Relaxed structures: P63/mmc Co(10-10) on P-4m2 AlInAs2(100) [zincblende (110)]

5 cells of Co(10-10) on 2 of AlInAs2(100), with [0001] along [010]; the film is strained by +3.4% and −4.3% in the plane and +0.5% along its normal. The learned potential PET-MAD placed the film on the substrate, for up to three pairs of terminations. DFT then relaxed up to 6 Å on each side of the interface, with the rest of the substrate held and the rest of the film rigid, and the same atoms of each slab alone.

The interface (Al12As24Co60In12), relaxed in r2SCAN+rVV10:
108
Lattice="4.1398 0 0 0 11.7964 0 0 0 50.4" pbc="T T F"
As 2.068 4.077 7.29
As 2.068 9.975 7.29
In 4.138 5.458 7.944
In 4.138 11.357 7.944
As 0.001 1.599 9.535
Al 2.072 2.947 9.471
As 0.001 7.498 9.535
Al 2.072 8.846 9.471
As 2.074 4.267 11.593
In 0.004 5.884 11.631
As 2.074 10.165 11.593
In 0.004 11.782 11.631
As 0 1.601 13.677
Al 2.07 2.949 13.677
As 0 7.499 13.677
Al 2.07 8.847 13.677
In 0 0 15.747
As 2.07 4.297 15.747
In 0 5.898 15.747
As 2.07 10.195 15.747
As 0 1.601 17.817
Al 2.07 2.949 17.817
As 0 7.499 17.817
Al 2.07 8.847 17.817
In 0 0 19.886
As 2.07 4.297 19.886
In 0 5.898 19.886
As 2.07 10.195 19.886
As 0 1.601 21.956
Al 2.07 2.949 21.956
As 0 7.499 21.956
Al 2.07 8.847 21.956
In 0 0 24.026
As 2.07 4.297 24.026
In 0 5.898 24.026
As 2.07 10.195 24.026
As 4.13 1.694 25.986
Al 2.097 8.754 26.038
Al 2.049 2.996 26.077
As 0.023 7.429 26.178
In 0.185 11.751 27.859
As 2.235 10.213 27.975
As 2.004 4.304 28.136
In 4.084 5.929 28.385
As 3.756 1.361 29.952
Al 1.963 2.998 30.202
As 2.452 7.14 30.302
Al 2.35 9.732 30.355
Co 0.38 7.146 31.581
Co 0.302 2.5 31.803
Co 0.368 4.797 31.783
Co 0.299 9.521 31.765
Co 0.273 11.794 31.756
Co 2.379 1.266 32.42
Co 2.438 5.948 32.401
Co 2.393 3.658 32.539
Co 2.426 8.337 32.474
Co 2.37 10.732 32.543
Co 0.347 1.26 33.84
Co 0.359 5.997 33.818
Co 0.349 8.323 33.83
Co 0.356 3.631 33.918
Co 0.326 10.681 33.917
Co 2.412 0.096 34.634
Co 2.407 2.438 34.647
Co 2.424 4.824 34.646
Co 2.43 7.161 34.614
Co 2.417 9.508 34.646
Co 0.341 0.089 36.018
Co 0.342 2.437 36.027
Co 0.352 4.811 36.022
Co 0.351 7.162 36.003
Co 0.345 9.514 36.032
Co 2.409 1.266 36.804
Co 2.41 3.627 36.794
Co 2.424 5.987 36.802
Co 2.421 8.339 36.79
Co 2.414 10.701 36.791
Co 0.344 1.263 38.203
Co 0.344 3.623 38.203
Co 0.344 5.982 38.203
Co 0.344 8.341 38.203
Co 0.344 10.7 38.203
Co 2.414 0.084 38.919
Co 2.414 2.443 38.919
Co 2.414 4.802 38.919
Co 2.414 7.162 38.919
Co 2.414 9.521 38.919
Co 0.344 0.084 40.35
Co 0.344 2.443 40.35
Co 0.344 4.802 40.35
Co 0.344 7.162 40.35
Co 0.344 9.521 40.35
Co 2.414 1.263 41.065
Co 2.414 3.623 41.065
Co 2.414 5.982 41.065
Co 2.414 8.341 41.065
Co 2.414 10.7 41.065
Co 0.344 1.263 42.496
Co 0.344 3.623 42.496
Co 0.344 5.982 42.496
Co 0.344 8.341 42.496
Co 0.344 10.7 42.496
Co 2.414 0.084 43.212
Co 2.414 2.443 43.212
Co 2.414 4.802 43.212
Co 2.414 7.162 43.212
Co 2.414 9.521 43.212

The strained slab of P63/mmc Co(10-10) alone (Co60), relaxed in r2SCAN+rVV10:
60
Lattice="4.1398 0 0 0 11.7964 0 0 0 25.6" pbc="T T F"
Co 0.365 0.073 7.116
Co 0.365 2.433 7.116
Co 0.365 4.792 7.116
Co 0.365 7.151 7.116
Co 0.365 9.511 7.116
Co 2.435 1.253 7.772
Co 2.435 3.612 7.772
Co 2.435 5.972 7.772
Co 2.435 8.331 7.772
Co 2.435 10.69 7.772
Co 0.365 1.253 9.176
Co 0.365 3.612 9.176
Co 0.365 5.972 9.176
Co 0.365 8.331 9.176
Co 0.365 10.69 9.176
Co 2.435 0.073 9.949
Co 2.435 2.433 9.949
Co 2.435 4.792 9.949
Co 2.435 7.151 9.949
Co 2.435 9.511 9.949
Co 0.365 0.073 11.342
Co 0.365 2.433 11.342
Co 0.365 4.792 11.342
Co 0.365 7.151 11.342
Co 0.365 9.511 11.342
Co 2.435 1.253 12.109
Co 2.435 3.612 12.109
Co 2.435 5.972 12.109
Co 2.435 8.331 12.109
Co 2.435 10.69 12.109
Co 0.365 1.253 13.516
Co 0.365 3.612 13.516
Co 0.365 5.972 13.516
Co 0.365 8.331 13.516
Co 0.365 10.69 13.516
Co 2.435 0.073 14.231
Co 2.435 2.433 14.231
Co 2.435 4.792 14.231
Co 2.435 7.151 14.231
Co 2.435 9.511 14.231
Co 0.365 0.073 15.662
Co 0.365 2.433 15.662
Co 0.365 4.792 15.662
Co 0.365 7.151 15.662
Co 0.365 9.511 15.662
Co 2.435 1.253 16.378
Co 2.435 3.612 16.378
Co 2.435 5.972 16.378
Co 2.435 8.331 16.378
Co 2.435 10.69 16.378
Co 0.365 1.253 17.809
Co 0.365 3.612 17.809
Co 0.365 5.972 17.809
Co 0.365 8.331 17.809
Co 0.365 10.69 17.809
Co 2.435 0.073 18.524
Co 2.435 2.433 18.524
Co 2.435 4.792 18.524
Co 2.435 7.151 18.524
Co 2.435 9.511 18.524

The interface (Al12As24Co60In12), relaxed in r2SCAN+rVV10:
108
Lattice="4.1398 0 0 0 11.7964 0 0 0 50.4" pbc="T T F"
As 4.136 1.471 7.034
As 4.136 7.369 7.034
Al 2.066 2.555 7.777
Al 2.066 8.454 7.777
In 0.002 0.035 9.265
In 0.002 5.933 9.265
As 2.07 4.321 9.444
As 2.07 10.22 9.444
As 0 1.577 11.431
As 0 7.475 11.431
Al 2.07 2.933 11.486
Al 2.07 8.831 11.486
In 0 0 13.529
As 2.07 4.297 13.529
In 0 5.898 13.529
As 2.07 10.195 13.529
As 0 1.601 15.599
Al 2.07 2.949 15.599
As 0 7.499 15.599
Al 2.07 8.847 15.599
In 0 0 17.669
As 2.07 4.297 17.669
In 0 5.898 17.669
As 2.07 10.195 17.669
As 0 1.601 19.739
Al 2.07 2.949 19.739
As 0 7.499 19.739
Al 2.07 8.847 19.739
In 0 0 21.809
As 2.07 4.297 21.809
In 0 5.898 21.809
As 2.07 10.195 21.809
As 0 1.601 23.879
Al 2.07 2.949 23.879
As 0 7.499 23.879
Al 2.07 8.847 23.879
In 4.124 0.003 25.936
In 0.024 5.872 25.939
As 2.068 10.229 25.883
As 2.083 4.291 25.974
Al 2.197 8.875 27.901
As 3.99 1.613 27.967
Al 1.895 2.942 28.046
As 0.135 7.535 27.962
As 2.311 10.263 29.903
In 0.285 0.254 30.148
As 1.175 3.81 30.298
In 0.457 6.555 30.337
Co 2.795 4.578 31.799
Co 2.485 2.154 31.854
Co 2.441 11.579 31.924
Co 2.536 6.853 32.049
Co 2.473 9.139 31.961
Co 0.526 3.294 32.627
Co 0.419 0.949 32.695
Co 0.457 8.022 32.696
Co 0.42 10.358 32.7
Co 0.571 5.668 32.803
Co 2.504 0.971 34.03
Co 2.574 3.335 33.981
Co 2.501 10.397 34.036
Co 2.607 5.668 34.115
Co 2.53 8.043 34.155
Co 0.48 2.149 34.819
Co 0.464 9.22 34.84
Co 0.458 11.583 34.844
Co 0.497 4.472 34.86
Co 0.509 6.853 34.867
Co 2.54 2.148 36.192
Co 2.558 4.491 36.23
Co 2.527 9.236 36.237
Co 2.523 11.588 36.208
Co 2.562 6.86 36.253
Co 0.472 0.968 36.993
Co 0.482 3.315 37.009
Co 0.483 5.675 37.007
Co 0.483 8.046 37.008
Co 0.475 10.408 37.005
Co 2.543 0.964 38.41
Co 2.543 3.324 38.41
Co 2.543 5.683 38.41
Co 2.543 8.042 38.41
Co 2.543 10.402 38.41
Co 0.473 2.144 39.125
Co 0.473 4.503 39.125
Co 0.473 6.863 39.125
Co 0.473 9.222 39.125
Co 0.473 11.581 39.125
Co 2.543 2.144 40.556
Co 2.543 4.503 40.556
Co 2.543 6.863 40.556
Co 2.543 9.222 40.556
Co 2.543 11.581 40.556
Co 0.473 0.964 41.272
Co 0.473 3.324 41.272
Co 0.473 5.683 41.272
Co 0.473 8.042 41.272
Co 0.473 10.402 41.272
Co 2.543 0.964 42.703
Co 2.543 3.324 42.703
Co 2.543 5.683 42.703
Co 2.543 8.042 42.703
Co 2.543 10.402 42.703
Co 0.473 2.144 43.418
Co 0.473 4.503 43.418
Co 0.473 6.863 43.418
Co 0.473 9.222 43.418
Co 0.473 11.581 43.418
